Relaxed crystal structures

Ga3AlAs4 (P-43m), relaxed in r2SCAN+rVV10:
{"group": "P-43m", "cell": {"a": 5.652}, "sites": [["Al", "1a", 0, 0, 0], ["Ga", "3c", 0, 0.5, 0.5], ["As", "4e", 0.2498, 0.2498, 0.2498]]}
